Relaxed point defects in Hf4NiGe4 (C2/m)

Each is one defect in a periodic cell, named by the atoms that it adds and removes. Nearby atoms may have rearranged, and its site needn't be the most stable one. Unless it was free, the lattice is the bulk crystal's, which may come from another functional.

One interstitial H atom (Ge16HHf16Ni4), relaxed in r2SCAN with the lattice free:
37
Lattice="0 7.5147 0 2.9625 -11.272 -8.3571 -9.865 0 0.0339" pbc="T T T"
Ni -1.977 -5.637 -8.336
H -0.369 -9.394 -7.902
Hf -4.834 -9.394 -7.062
Ge 2.257 -9.394 -7.126
Ge -2.729 -7.516 -7.129
Hf 0.087 -7.511 -7.094
Hf -4.847 -5.637 -7.067
Ge 2.206 -5.637 -7.143
Ge -2.729 -3.757 -7.129
Hf 0.087 -3.763 -7.094
Hf -2.057 -5.637 -5.178
Hf -6.988 -3.763 -5.159
Hf -2.066 -1.88 -5.17
Hf -6.988 0.004 -5.159
Ge 0.598 -5.637 -5.117
Ge -4.333 -3.766 -5.112
Ge 0.599 -1.88 -5.118
Ge -4.333 0.007 -5.112
Ge -2.545 -3.762 -3.225
Hf 0.107 -3.76 -3.157
Ge -7.482 -1.88 -3.201
Hf -4.828 -1.88 -3.178
Ge -2.545 0.003 -3.225
Hf 0.107 0.001 -3.157
Ge -7.483 1.878 -3.202
Hf -4.825 1.878 -3.148
Hf -2.031 5.635 -1.263
Hf -6.97 0.002 -1.245
Ge -4.172 -0.039 -1.236
Ge -9.089 1.878 -1.176
Hf -2.048 1.878 -1.247
Hf -6.97 3.754 -1.245
Ge -4.172 3.794 -1.236
Ge -9.094 5.635 -1.175
Ni -0.008 0.001 -0.003
Ni -4.928 1.878 -0.027
Ni -0.008 3.755 -0.003

One Hf vacancy (Ge24Hf23Ni6), relaxed in r2SCAN:
53
Lattice="-9.8702 0 0.0313 1.9733 5.6258 8.3283 -3.9466 0 -16.6565" pbc="T T T"
Ge -9.693 0 -15.357
Hf -6.828 0 -15.382
Hf -8.984 1.89 -13.471
Ge -11.593 0 -13.386
Ge -6.312 1.864 -13.419
Ge -9.511 0 -11.58
Ge -4.534 1.794 -11.602
Hf -6.817 0 -11.472
Hf -11.742 1.898 -11.44
Hf -4.026 0 -9.592
Hf -8.941 1.855 -9.586
Hf -4.008 3.749 -9.569
Ge -11.079 0 -9.509
Ge -6.113 1.911 -9.535
Ge -11.065 3.758 -9.493
Ni -6.893 0 -8.37
Ni -2.019 1.876 -8.348
Ni -6.907 3.764 -8.273
Ge -2.754 0 -7.12
Ge -7.677 1.86 -7.107
Ge -2.7 3.773 -7.059
Hf -9.809 0 -7.036
Hf -4.866 1.893 -7.039
Hf -9.804 3.742 -7.023
Hf -7.007 0 -5.153
Hf -2.073 1.849 -5.152
Ge -4.346 0 -5.097
Ge -9.286 1.874 -5.081
Hf -7.01 3.736 -5.142
Ge -4.339 3.762 -5.091
Ge -2.561 3.832 -3.274
Ge -2.574 0 -3.194
Ge -7.497 1.865 -3.189
Hf -9.778 0 -3.129
Hf -4.837 1.875 -3.149
Hf -9.768 3.728 -3.112
Hf -6.967 3.771 -1.258
Hf -6.962 0 -1.22
Ge -4.175 0 -1.179
Ge -9.091 1.868 -1.165
Hf -2.035 1.876 -1.24
Ge -4.14 3.715 -1.207
Ni -0.067 0 -0.028
Ni -0.046 3.75 -0.02
Ni -4.934 1.861 0.055
Ge -5.703 3.766 1.221
Hf -7.83 1.884 1.305
Ge -0.727 1.853 1.269
Hf -2.893 3.733 1.29
Ge -7.313 3.752 3.247
Hf -0.1 3.777 3.176
Ge -5.524 3.761 5.139
Hf -2.864 3.751 5.179

One Ni vacancy (Ge24Hf24Ni5), relaxed in r2SCAN:
53
Lattice="-9.8702 0 0.0313 1.9733 5.6258 8.3283 -3.9466 0 -16.6565" pbc="T T T"
Ge -9.675 0 -15.444
Hf -6.862 0 -15.354
Hf -4.057 0 -13.476
Hf -8.971 1.867 -13.493
Ge -11.274 0 -13.412
Ge -6.305 1.902 -13.434
Ge -9.48 0 -11.526
Hf -6.814 0 -11.494
Ge -4.536 1.882 -11.545
Hf -11.742 1.881 -11.438
Hf -4.019 0 -9.595
Hf -8.96 1.877 -9.573
Hf -4.028 3.724 -9.596
Ge -11.079 0 -9.488
Ge -6.146 1.87 -9.526
Ge -11.101 3.881 -9.462
Ni -6.908 0 -8.313
Ni -1.973 1.921 -8.328
Ni -6.908 3.749 -8.313
Ge -2.715 3.881 -7.163
Ge -2.738 0 -7.137
Ge -7.671 1.87 -7.099
Hf -4.857 1.877 -7.053
Hf -9.798 0 -7.03
Hf -9.789 3.724 -7.029
Hf -2.075 1.881 -5.187
Hf -6.998 3.759 -5.165
Hf -7.003 0 -5.131
Ge -4.337 0 -5.099
Ge -9.281 1.882 -5.08
Ge -4.332 3.724 -5.106
Ge -2.543 0 -3.213
Ge -7.512 1.902 -3.191
Ge -2.563 3.744 -3.217
Hf -9.759 0 -3.149
Hf -4.845 1.867 -3.132
Hf -9.769 3.745 -3.11
Hf -6.955 0 -1.271
Hf -2.054 1.902 -1.268
Ge -4.142 0 -1.181
Hf -6.987 3.749 -1.244
Ge -4.173 3.756 -1.198
Ge -9.128 1.745 -1.134
Ni -4.935 1.877 0.016
Ni 0 3.705 0
Ge -0.742 1.745 1.166
Ge -5.697 3.756 1.23
Hf -7.816 1.902 1.299
Hf -2.883 3.749 1.276
Hf -0.101 3.745 3.141
Ge -7.308 3.744 3.248
Ge -5.538 3.724 5.137
Hf -2.872 3.759 5.196

One Ge vacancy (Ge23Hf24Ni6), relaxed in r2SCAN:
53
Lattice="-9.8702 0 0.0313 1.9733 5.6258 8.3283 -3.9466 0 -16.6565" pbc="T T T"
Hf -6.855 0 -15.382
Ge -9.727 0 -15.308
Hf -3.984 0 -13.501
Hf -8.933 1.876 -13.479
Ge -6.296 1.863 -13.422
Ge -9.575 0 -11.627
Hf -6.841 0 -11.463
Hf -11.754 1.8 -11.472
Ge -4.548 1.864 -11.54
Hf -3.995 0 -9.596
Hf -8.941 1.858 -9.583
Hf -4.007 3.749 -9.595
Ge -11.04 0 -9.482
Ge -6.141 1.888 -9.513
Ge -11.071 3.725 -9.535
Ni -6.9 0 -8.316
Ni -1.986 1.872 -8.334
Ni -6.903 3.774 -8.291
Ge -2.744 0 -7.11
Ge -7.694 1.883 -7.11
Ge -2.748 3.757 -7.13
Hf -9.803 0 -7
Hf -4.875 1.877 -7.043
Hf -9.824 3.842 -7.03
Hf -7.002 0 -5.162
Hf -2.059 1.89 -5.17
Hf -6.96 3.75 -5.151
Ge -4.342 0 -5.097
Ge -9.271 1.955 -5.088
Ge -4.323 3.763 -5.094
Hf -9.768 0 -3.154
Ge -2.558 0 -3.218
Ge -7.497 1.871 -3.199
Ge -2.575 3.761 -3.212
Hf -4.837 1.873 -3.148
Hf -9.78 3.825 -3.144
Hf -2.033 1.876 -1.267
Hf -6.968 3.768 -1.255
Hf -6.965 0 -1.239
Ge -4.169 0 -1.182
Ge -9.098 1.901 -1.207
Ge -4.167 3.738 -1.185
Ni -9.82 0 0.022
Ni -4.93 1.852 0.037
Ni -0.013 3.754 -0.006
Ge -0.775 1.869 1.198
Ge -5.721 3.743 1.219
Hf -7.85 1.784 1.298
Hf -2.902 3.749 1.285
Ge -7.297 3.671 3.241
Hf -0.086 3.736 3.158
Ge -5.524 3.754 5.13
Hf -2.863 3.752 5.18
